Relaxed structures: Fd-3m Si(110) on I-42d AgInTe2(110)

6 cells of Si(110) on 2 of AgInTe2(110), with [1-1-1] along [1-10]; the film is strained by −2.3% and −4.6% in the plane and +2.4% along its normal. The learned potential PET-MAD placed the film on the substrate, for up to three pairs of terminations. DFT then relaxed up to 6 Å on each side of the interface, with the rest of the substrate held and the rest of the film rigid, and the same atoms of each slab alone.

The interface (Ag20H12In20Si144Te40), relaxed in r2SCAN+rVV10:
236
Lattice="5.3875 7.4418 0 -10.2796 7.4418 0 0 0 60.48" pbc="T T F"
Te -1.247 6.55 7.276
Te -3.693 13.991 7.276
Te -6.416 10.289 7.777
Te 1.418 10.289 7.777
In -1.621 4.16 8.475
Ag -6.917 7.601 8.527
Ag 0.917 7.601 8.527
In -4.067 11.602 8.475
Ag -2.165 7.15 9.797
Ag -4.611 14.591 9.797
Te 0.016 2.611 10.105
In 2.587 3.719 10.099
Te -4.969 6.512 10.108
Te 2.864 6.512 10.108
Te -2.43 10.053 10.105
In 0.141 11.161 10.099
Te -1.173 6.496 12.331
Te -3.619 13.938 12.331
Te -3.843 2.807 12.37
Ag -1.223 3.721 12.351
In -6.363 7.442 12.351
In 1.471 7.442 12.351
Te -6.289 10.248 12.37
Ag -3.669 11.163 12.351
In 0 0 14.647
Te 0.073 2.807 14.628
Ag -5.14 3.721 14.647
Ag 2.694 3.721 14.647
In -2.446 7.442 14.647
Te -2.373 10.248 14.628
Te -5.089 6.496 14.667
Te 2.744 6.496 14.667
In -1.223 3.721 16.944
Ag -6.363 7.442 16.944
Ag 1.471 7.442 16.944
Te -6.312 10.217 16.925
Te 1.521 10.217 16.925
In -3.669 11.163 16.944
Te -8.983 6.527 16.964
Te -1.15 6.528 16.964
Ag 0 0 19.241
In -5.14 3.721 19.241
In 2.694 3.721 19.241
Te -5.066 6.527 19.221
Te 2.767 6.527 19.221
Ag -2.446 7.442 19.241
Te 0.05 2.775 19.261
Te -2.396 10.217 19.261
Ag -1.223 3.721 21.538
Te -1.173 6.496 21.518
In -6.363 7.442 21.538
In 1.471 7.442 21.538
Ag -3.669 11.163 21.538
Te -3.619 13.938 21.518
Te -3.843 2.807 21.557
Te -6.289 10.248 21.557
In 0 0 23.835
Te 0.073 2.807 23.815
Ag -5.14 3.721 23.835
Ag 2.694 3.721 23.835
In -2.446 7.442 23.835
Te -2.373 10.248 23.815
Te -5.089 6.496 23.854
Te 2.744 6.496 23.854
Ag -6.373 7.954 25.734
In -1.575 3.737 25.888
Te 1.358 9.983 26.005
Te -8.773 6.561 26.064
In -3.772 11.22 26.056
Ag 1.385 7.201 26.241
Te -1.347 6.506 26.264
Te -6.411 10.544 26.336
Te -0.335 2.304 27.945
Te 3.223 6.234 28.108
Te -1.907 10.124 28.125
Ag -3.147 7.61 28.212
Te -5.872 7.599 28.827
In 0.992 10.118 28.769
Ag -4.137 13.785 28.782
In 1.223 4.451 28.993
Si -0.332 6.071 30.329
Si -4.399 11.802 30.276
Si -3.927 4.659 30.412
Si -2.587 6.531 30.362
Si 3.004 7.352 30.402
Si 0.836 8.073 30.413
Si -8.985 8.204 30.433
Si -5.637 9.765 30.442
Si -2.19 11.247 30.409
Si -0.843 1.633 30.453
Si -6.034 5.586 30.53
Si -7.867 10.241 30.553
Si -1.337 2.98 32.344
Si -2.978 7.87 32.284
Si -1.706 9.839 32.3
Si -3.558 3.571 32.435
Si 2.124 4.133 32.445
Si -0.052 4.911 32.391
Si 3.432 6.059 32.357
Si -5.173 8.575 32.409
Si 0.485 9.147 32.434
Si -4.675 12.759 32.404
Si -6.495 6.68 32.52
Si -8.727 7.208 32.49
Si -1.003 1.746 34.339
Si -2.628 6.737 34.341
Si 3.066 7.277 34.339
Si -2.08 10.971 34.34
Si -3.905 4.808 34.378
Si -6.116 5.41 34.413
Si -0.447 6.042 34.384
Si 0.865 7.932 34.386
Si -9.098 8.502 34.388
Si -5.565 9.748 34.386
Si -7.772 10.397 34.405
Si -4.274 11.639 34.396
Si -1.379 2.933 36.342
Si -3.572 3.589 36.341
Si 2.13 4.174 36.342
Si -0.063 4.83 36.341
Si 3.446 6.07 36.341
Si -6.519 6.654 36.342
Si -8.712 7.31 36.341
Si -3.009 7.894 36.342
Si -5.203 8.551 36.341
Si 0.5 9.135 36.342
Si -1.694 9.791 36.341
Si -4.64 12.856 36.342
Si -1.002 1.729 38.307
Si -3.949 4.794 38.308
Si -6.142 5.45 38.307
Si -0.44 6.034 38.308
Si -2.633 6.69 38.307
Si 3.07 7.274 38.308
Si 0.876 7.931 38.307
Si -9.088 8.515 38.308
Si -5.579 9.755 38.308
Si -7.773 10.411 38.307
Si -2.07 10.995 38.308
Si -4.263 11.651 38.307
Si -1.379 2.933 40.275
Si -3.572 3.589 40.273
Si 2.13 4.174 40.275
Si -0.063 4.83 40.273
Si 3.446 6.07 40.273
Si -6.519 6.654 40.275
Si -8.712 7.31 40.273
Si -3.009 7.894 40.275
Si -5.203 8.551 40.273
Si 0.5 9.135 40.275
Si -1.694 9.791 40.273
Si -4.64 12.856 40.275
Si -1.002 1.729 42.24
Si -3.949 4.794 42.241
Si -6.142 5.45 42.24
Si -0.44 6.034 42.241
Si -2.633 6.69 42.24
Si 3.07 7.274 42.241
Si 0.876 7.931 42.24
Si -9.088 8.515 42.241
Si -5.579 9.755 42.241
Si -7.773 10.411 42.24
Si -2.07 10.995 42.241
Si -4.263 11.651 42.24
Si -1.379 2.933 44.207
Si -3.572 3.589 44.206
Si 2.13 4.174 44.207
Si -0.063 4.83 44.206
Si 3.446 6.07 44.206
Si -6.519 6.654 44.207
Si -8.712 7.31 44.206
Si -3.009 7.894 44.207
Si -5.203 8.551 44.206
Si 0.5 9.135 44.207
Si -1.694 9.791 44.206
Si -4.64 12.856 44.207
Si -1.002 1.729 46.172
Si -3.949 4.794 46.174
Si -6.142 5.45 46.172
Si -0.44 6.034 46.174
Si -2.633 6.69 46.172
Si 3.07 7.274 46.174
Si 0.876 7.931 46.172
Si -9.088 8.515 46.174
Si -5.579 9.755 46.174
Si -7.773 10.411 46.172
Si -2.07 10.995 46.174
Si -4.263 11.651 46.172
Si -1.375 2.935 48.131
Si -3.567 3.588 48.132
Si 2.134 4.175 48.131
Si -0.058 4.828 48.132
Si 3.451 6.068 48.132
Si -6.514 6.655 48.131
Si -8.707 7.309 48.132
Si -3.005 7.896 48.131
Si -5.198 8.549 48.132
Si 0.504 9.136 48.131
Si -1.689 9.789 48.132
Si -4.636 12.857 48.131
Si -0.999 1.733 50.091
Si -3.941 4.79 50.091
Si -6.138 5.454 50.091
Si -0.432 6.031 50.091
Si -2.629 6.695 50.091
Si 3.077 7.271 50.091
Si 0.88 7.935 50.091
Si -9.081 8.511 50.091
Si -5.572 9.752 50.091
Si -7.769 10.415 50.091
Si -2.063 10.992 50.091
Si -4.26 11.656 50.091
Si -1.367 2.935 52.054
Si -3.566 3.59 52.055
Si 2.142 4.175 52.054
Si -0.056 4.831 52.055
Si 3.453 6.071 52.055
Si -6.507 6.656 52.054
Si -8.705 7.311 52.055
Si -2.998 7.896 52.054
Si -5.196 8.552 52.055
Si 0.511 9.136 52.054
Si -1.687 9.792 52.055
Si -4.629 12.857 52.054
H -1.046 2.057 53.219
H -3.884 4.467 53.22
H -0.374 5.707 53.22
H -6.186 5.778 53.219
H 3.135 6.948 53.22
H -2.677 7.019 53.219
H -9.023 8.188 53.22
H 0.832 8.259 53.219
H -5.514 9.428 53.22
H -7.817 10.739 53.219
H -2.005 10.669 53.22
H -4.308 11.98 53.219

The strained slab of Fd-3m Si(110) alone (H12Si144), relaxed in r2SCAN+rVV10:
156
Lattice="5.3875 7.4418 0 -10.2796 7.4418 0 0 0 38.4" pbc="T T F"
Si -1.201 1.933 7.647
Si -6.34 5.654 7.648
Si -2.83 6.896 7.647
Si 0.679 8.135 7.647
Si -7.972 10.614 7.648
Si -4.463 11.855 7.648
Si 0.919 1.466 8.425
Si -4.219 5.19 8.426
Si -0.709 6.429 8.425
Si 2.799 7.668 8.425
Si -5.851 10.149 8.426
Si -2.341 11.39 8.426
Si -1.331 2.894 9.846
Si 2.176 4.134 9.846
Si -6.472 6.614 9.847
Si -2.961 7.855 9.846
Si 0.548 9.096 9.846
Si -4.594 12.815 9.846
Si -3.552 3.576 9.949
Si -0.044 4.816 9.95
Si 3.465 6.055 9.95
Si -8.693 7.295 9.95
Si -5.182 8.536 9.949
Si -1.673 9.777 9.949
Si -1.006 1.726 11.872
Si -3.941 4.779 11.921
Si -6.145 5.447 11.873
Si -0.432 6.019 11.921
Si -2.635 6.688 11.873
Si 3.077 7.259 11.921
Si 0.873 7.928 11.872
Si -9.081 8.499 11.921
Si -5.572 9.739 11.921
Si -7.776 10.408 11.873
Si -2.063 10.98 11.921
Si -4.267 11.648 11.873
Si -1.373 2.906 13.871
Si -3.566 3.563 13.87
Si 2.136 4.147 13.871
Si -0.057 4.803 13.87
Si 3.452 6.043 13.87
Si -6.513 6.627 13.871
Si -8.706 7.284 13.87
Si -3.004 7.868 13.871
Si -5.197 8.524 13.87
Si 0.506 9.108 13.871
Si -1.688 9.764 13.87
Si -4.634 12.829 13.871
Si -0.996 1.702 15.836
Si -3.943 4.767 15.838
Si -6.136 5.423 15.836
Si -0.434 6.007 15.838
Si -2.627 6.663 15.836
Si 3.075 7.248 15.838
Si 0.882 7.904 15.836
Si -9.082 8.488 15.838
Si -5.573 9.728 15.838
Si -7.767 10.384 15.836
Si -2.064 10.969 15.838
Si -4.258 11.625 15.836
Si -1.373 2.906 17.804
Si -3.566 3.563 17.802
Si 2.136 4.147 17.804
Si -0.057 4.803 17.802
Si 3.452 6.043 17.802
Si -6.513 6.627 17.804
Si -8.706 7.284 17.802
Si -3.004 7.868 17.804
Si -5.197 8.524 17.802
Si 0.506 9.108 17.804
Si -1.688 9.764 17.802
Si -4.634 12.829 17.804
Si -0.996 1.702 19.769
Si -3.943 4.767 19.77
Si -6.136 5.423 19.769
Si -0.434 6.007 19.77
Si -2.627 6.663 19.769
Si 3.075 7.248 19.77
Si 0.882 7.904 19.769
Si -9.082 8.488 19.77
Si -5.573 9.728 19.77
Si -7.767 10.384 19.769
Si -2.064 10.969 19.77
Si -4.258 11.625 19.769
Si -1.373 2.906 21.736
Si -3.566 3.563 21.735
Si 2.136 4.147 21.736
Si -0.057 4.803 21.735
Si 3.452 6.043 21.735
Si -6.513 6.627 21.736
Si -8.706 7.284 21.735
Si -3.004 7.868 21.736
Si -5.197 8.524 21.735
Si 0.506 9.108 21.736
Si -1.688 9.764 21.735
Si -4.634 12.829 21.736
Si -0.996 1.702 23.701
Si -3.943 4.767 23.703
Si -6.136 5.423 23.701
Si -0.434 6.007 23.703
Si -2.627 6.663 23.701
Si 3.075 7.248 23.703
Si 0.882 7.904 23.701
Si -9.082 8.488 23.703
Si -5.573 9.728 23.703
Si -7.767 10.384 23.701
Si -2.064 10.969 23.703
Si -4.258 11.625 23.701
Si -1.369 2.908 25.66
Si -3.561 3.561 25.661
Si 2.14 4.148 25.66
Si -0.052 4.801 25.661
Si 3.457 6.042 25.661
Si -6.509 6.629 25.66
Si -8.701 7.282 25.661
Si -2.999 7.869 25.66
Si -5.192 8.522 25.661
Si 0.51 9.109 25.66
Si -1.683 9.763 25.661
Si -4.63 12.83 25.66
Si -0.993 1.707 27.62
Si -3.935 4.764 27.62
Si -6.133 5.428 27.62
Si -0.426 6.004 27.62
Si -2.623 6.668 27.62
Si 3.083 7.244 27.62
Si 0.886 7.908 27.62
Si -9.075 8.485 27.62
Si -5.566 9.725 27.62
Si -7.763 10.389 27.62
Si -2.057 10.965 27.62
Si -4.254 11.629 27.62
Si -1.361 2.908 29.583
Si -3.56 3.563 29.584
Si 2.148 4.148 29.583
Si -0.051 4.804 29.584
Si 3.459 6.044 29.584
Si -6.501 6.629 29.583
Si -8.699 7.284 29.584
Si -2.992 7.869 29.583
Si -5.19 8.525 29.584
Si 0.517 9.11 29.583
Si -1.681 9.765 29.584
Si -4.623 12.831 29.583
H -1.04 2.03 30.748
H -3.878 4.44 30.749
H -0.369 5.681 30.749
H -6.18 5.751 30.748
H 3.14 6.921 30.749
H -2.671 6.992 30.748
H -9.017 8.161 30.749
H 0.838 8.232 30.748
H -5.508 9.402 30.749
H -1.999 10.642 30.749
H -7.811 10.713 30.748
H -4.302 11.953 30.748
